Relaxed structures: GaAs0.4375Sb0.5625/GaSb on GaAs0.25Sb0.75(001)

Each layer is strained to the substrate's lattice, and an alloy is one quasirandom cell.

Bulk GaAs0.4375Sb0.5625, strained in its (001) plane (7 As, 16 Ga and 9 Sb atoms), relaxed in r2SCAN+rVV10:
32
Lattice="8.4782 0 0 0 8.4782 0 0 0 11.6524" pbc="T T T"
Ga 0.094 0.012 0.631
Ga 4.225 4.116 0.647
Ga 0.027 4.236 0.553
Ga 4.13 0.11 0.721
As 2.083 0.045 2.12
Sb 6.381 0.033 2.141
Sb 2.093 4.214 2.137
Sb 6.394 4.202 2.138
Ga 2.112 6.468 3.503
Ga 2.02 2.031 3.616
Ga 6.354 6.359 3.643
Ga 6.484 2.114 3.75
As 0.066 2.099 5.129
Sb 4.2 2.103 5.124
Sb 0.049 6.372 5.117
Sb 4.179 6.377 5.123
Ga 0.1 0.101 6.582
Ga 0.114 4.131 6.559
Ga 4.128 0.004 6.687
Ga 4.111 4.236 6.659
As 2.08 0.026 8.071
Sb 6.386 0.028 8.052
As 2.079 4.209 8.068
Sb 6.383 4.211 8.053
Ga 2.026 6.357 9.387
Ga 2.102 2.117 9.471
Ga 6.484 6.374 9.542
Ga 6.358 2.103 9.627
As 0.034 2.108 10.895
As 4.191 2.098 10.89
As 0.058 6.375 10.899
Sb 4.213 6.367 10.903

A superlattice of the two layers (9 As, 48 Ga and 39 Sb atoms), relaxed in r2SCAN:
96
Lattice="8.4782 0 0 0 8.4782 0 0 0 36.1059" pbc="T T T"
Ga 8.465 4.244 0.632
Ga 0.082 0.001 0.731
Ga 4.253 4.211 0.675
Ga 4.147 0.028 0.763
As 2.098 0.026 2.17
Sb 6.371 0.016 2.219
Sb 2.101 4.226 2.155
Sb 6.379 4.22 2.218
Ga 2.045 2.037 3.641
Ga 2.111 6.457 3.559
Ga 6.358 6.36 3.732
Ga 6.464 2.113 3.799
As 0.072 2.1 5.147
Sb 4.197 2.103 5.179
Sb 0.057 6.37 5.178
Sb 4.173 6.374 5.181
Ga 0.105 0.11 6.616
Ga 0.117 4.121 6.596
Ga 4.125 0.004 6.733
Ga 4.109 4.233 6.707
As 2.079 0.031 8.106
Sb 6.389 0.031 8.088
As 2.077 4.205 8.103
Sb 6.385 4.207 8.089
Ga 2.024 6.357 9.407
Ga 2.103 2.117 9.498
Ga 6.485 6.372 9.573
Ga 6.36 2.104 9.664
As 0.044 2.109 10.918
As 4.184 2.1 10.913
As 0.066 6.374 10.918
Sb 4.204 6.366 10.925
Ga 0.038 4.237 12.22
Ga 0.106 0.01 12.293
Ga 4.207 4.115 12.321
Ga 4.119 0.112 12.387
As 2.08 0.047 13.803
Sb 6.384 0.036 13.769
Sb 2.087 4.215 13.831
Sb 6.395 4.199 13.77
Ga 6.354 6.361 15.246
Ga 2.114 6.475 15.195
Ga 2.006 2.027 15.313
Ga 6.49 2.112 15.368
As 0.02 2.094 16.805
Sb 4.235 2.097 16.761
Sb 0.009 6.378 16.759
Sb 4.222 6.384 16.764
Ga 8.474 0.084 18.247
Ga 0.025 4.149 18.205
Ga 4.247 0.007 18.325
Ga 4.213 4.234 18.275
Sb 2.102 0.016 19.819
Sb 6.38 0.019 19.829
Sb 2.101 4.221 19.815
Sb 6.375 4.222 19.769
Ga 6.384 6.344 21.327
Ga 2.097 6.357 21.341
Ga 2.119 2.119 21.377
Ga 6.359 2.136 21.365
Sb 4.242 2.124 22.909
Sb 8.476 2.125 22.912
Sb 4.244 6.354 22.863
Sb 8.476 6.354 22.907
Ga 8.476 -0.001 24.448
Ga 4.24 4.25 24.438
Ga 4.242 8.467 24.432
Ga 0.001 4.24 24.454
Sb 2.124 4.242 25.988
Sb 6.356 4.242 25.989
Sb 2.123 8.475 25.988
Sb 6.355 8.475 25.989
Ga 2.121 2.123 27.534
Ga 6.358 2.12 27.531
Ga 2.12 6.355 27.537
Ga 6.358 6.358 27.534
Sb 4.242 2.126 29.078
Sb 8.476 2.125 29.083
Sb 4.241 6.353 29.079
Sb 8.476 6.352 29.078
Ga 4.236 0.001 30.609
Ga 4.25 4.24 30.634
Ga 8.466 4.244 30.641
Ga 0.004 8.473 30.617
Sb 6.354 8.473 32.148
Sb 2.123 4.243 32.165
Sb 6.354 4.246 32.209
Sb 2.125 8.475 32.159
Ga 2.117 2.119 33.697
Ga 6.358 2.089 33.716
Ga 2.137 6.36 33.713
Ga 6.345 6.392 33.74
Sb 0.008 2.097 35.248
Sb 4.227 2.097 35.247
Sb 0.014 6.386 35.246
Sb 4.228 6.38 35.302
